Relaxed surfaces of AgPd3 (Pm-3m)

Miller indices refer to the conventional cell with roughly a = 4.0 Å. A slab's termination, or an adsorbate's site, needn't be the most stable one. Unless it was free, the lattice is the bulk crystal's, which may come from another functional.

A (111) slab (5 Ag and 15 Pd atoms, net moment 2.9 μB), relaxed in r2SCAN:
20
Lattice="5.5909 0 0 2.7954 4.8418 0 0 0 23.5299" pbc="T T F"
Ag 5.591 3.228 7.116
Pd 1.392 0.804 7.248
Pd 4.198 0.804 7.248
Pd 2.795 3.234 7.248
Ag 2.795 1.614 9.5
Pd 5.591 1.624 9.49
Pd 4.202 4.03 9.49
Pd 6.98 4.03 9.49
Ag 0 0 11.765
Pd 2.795 0 11.765
Pd 1.398 2.421 11.765
Pd 4.193 2.421 11.765
Pd 1.407 0.812 14.04
Pd 4.184 0.812 14.04
Pd 2.795 3.217 14.04
Ag 5.591 3.228 14.03
Pd 5.591 1.608 16.282
Pd 4.188 4.038 16.282
Pd 6.994 4.038 16.282
Ag 2.795 1.614 16.414

A (100) slab (3 Ag and 9 Pd atoms, net moment 0.8 μB), relaxed in r2SCAN with the first 4 atoms held:
12
Lattice="3.9534 0 0 0 3.9534 0 0 0 24.2834" pbc="T T F"
Ag 0 0 11.153
Pd 1.977 1.977 11.153
Pd 1.977 0 13.13
Pd 0 1.977 13.13
Ag 0 0 7.149
Pd 1.977 1.977 7.299
Pd 1.977 0 9.183
Pd 0 1.977 9.183
Ag 0 0 15.101
Pd 1.977 1.977 15.095
Pd 1.977 0 17.041
Pd 0 1.977 17.041

A (221) slab (16 Ag and 48 Pd atoms, net moment 7.9 μB), relaxed in r2SCAN:
64
Lattice="5.5909 0 0 0 16.7726 0 0 0 24.9423" pbc="T T F"
Ag 2.795 15.796 7.243
Pd 0 15.735 7.374
Pd 1.367 5 7.955
Pd 4.224 5 7.955
Pd 1.408 13.487 7.986
Pd 4.183 13.487 7.986
Ag 2.795 2.684 8.376
Pd 0 2.704 8.525
Ag 0 11.175 8.468
Pd 2.795 11.213 8.593
Pd 1.394 0.449 9.168
Pd 4.197 0.449 9.168
Pd 1.397 8.902 9.186
Pd 4.194 8.902 9.186
Pd 0 6.588 9.736
Ag 2.795 6.567 9.704
Pd 2.795 14.932 9.92
Ag 0 14.905 9.951
Pd 1.409 4.168 10.458
Pd 4.182 4.168 10.458
Pd 1.392 12.58 10.577
Pd 4.199 12.58 10.577
Ag 0 1.827 11.15
Pd 2.795 1.834 11.113
Pd 0 10.27 11.161
Ag 2.795 10.259 11.188
Pd 1.4 7.92 11.76
Pd 4.191 7.92 11.76
Pd 1.399 16.305 11.88
Pd 4.191 16.305 11.88
Ag 0 5.594 12.387
Pd 2.795 5.597 12.381
Pd 0 13.971 12.561
Ag 2.795 13.974 12.555
Pd 1.396 3.263 13.063
Pd 4.195 3.263 13.063
Pd 1.395 11.649 13.182
Pd 4.196 11.649 13.182
Pd 0 0.962 13.829
Ag 2.795 0.968 13.792
Ag 0 9.309 13.754
Pd 2.795 9.298 13.781
Pd 1.403 6.988 14.366
Pd 4.188 6.988 14.366
Pd 1.387 15.4 14.484
Pd 4.204 15.4 14.484
Pd 0 4.636 15.023
Ag 2.795 4.663 14.991
Ag 0 13.001 15.238
Pd 2.795 12.98 15.207
Pd 1.402 2.346 15.774
Pd 4.189 2.346 15.774
Pd 1.398 10.666 15.756
Pd 4.193 10.666 15.756
Pd 0 8.355 16.349
Pd 2.795 0.092 16.417
Ag 2.795 8.393 16.474
Ag 0 0.111 16.566
Pd 1.388 6.081 16.956
Pd 4.203 6.081 16.956
Pd 1.428 14.568 16.988
Pd 4.163 14.568 16.988
Pd 2.795 3.833 17.569
Ag 0 3.772 17.7

A (110) slab (8 Ag and 24 Pd atoms, net moment 3.9 μB), relaxed in r2SCAN:
32
Lattice="5.5909 0 0 0 7.9067 0 0 0 25.5818" pbc="T T F"
Pd 1.425 5.93 7.402
Pd 4.166 5.93 7.402
Ag 0 0.098 8.519
Ag 0 3.855 8.519
Pd 2.795 0.031 8.662
Pd 2.795 3.923 8.662
Pd 1.406 1.977 9.964
Pd 4.185 1.977 9.964
Pd 1.38 5.93 10.039
Pd 4.211 5.93 10.039
Pd 0 0.029 11.367
Ag 2.795 0.015 11.419
Pd 0 3.924 11.367
Ag 2.795 3.939 11.419
Pd 1.397 1.977 12.802
Pd 4.194 1.977 12.802
Pd 1.398 5.93 12.78
Pd 4.193 5.93 12.78
Ag 0 3.968 14.163
Pd 2.795 3.983 14.215
Ag 0 7.892 14.163
Pd 2.795 7.877 14.215
Pd 1.415 1.977 15.543
Pd 4.176 1.977 15.543
Pd 1.39 5.93 15.618
Pd 4.201 5.93 15.618
Pd 0 3.984 16.92
Pd 0 7.876 16.92
Ag 2.795 4.052 17.063
Ag 2.795 7.808 17.063
Pd 1.37 1.977 18.18
Pd 4.221 1.977 18.18
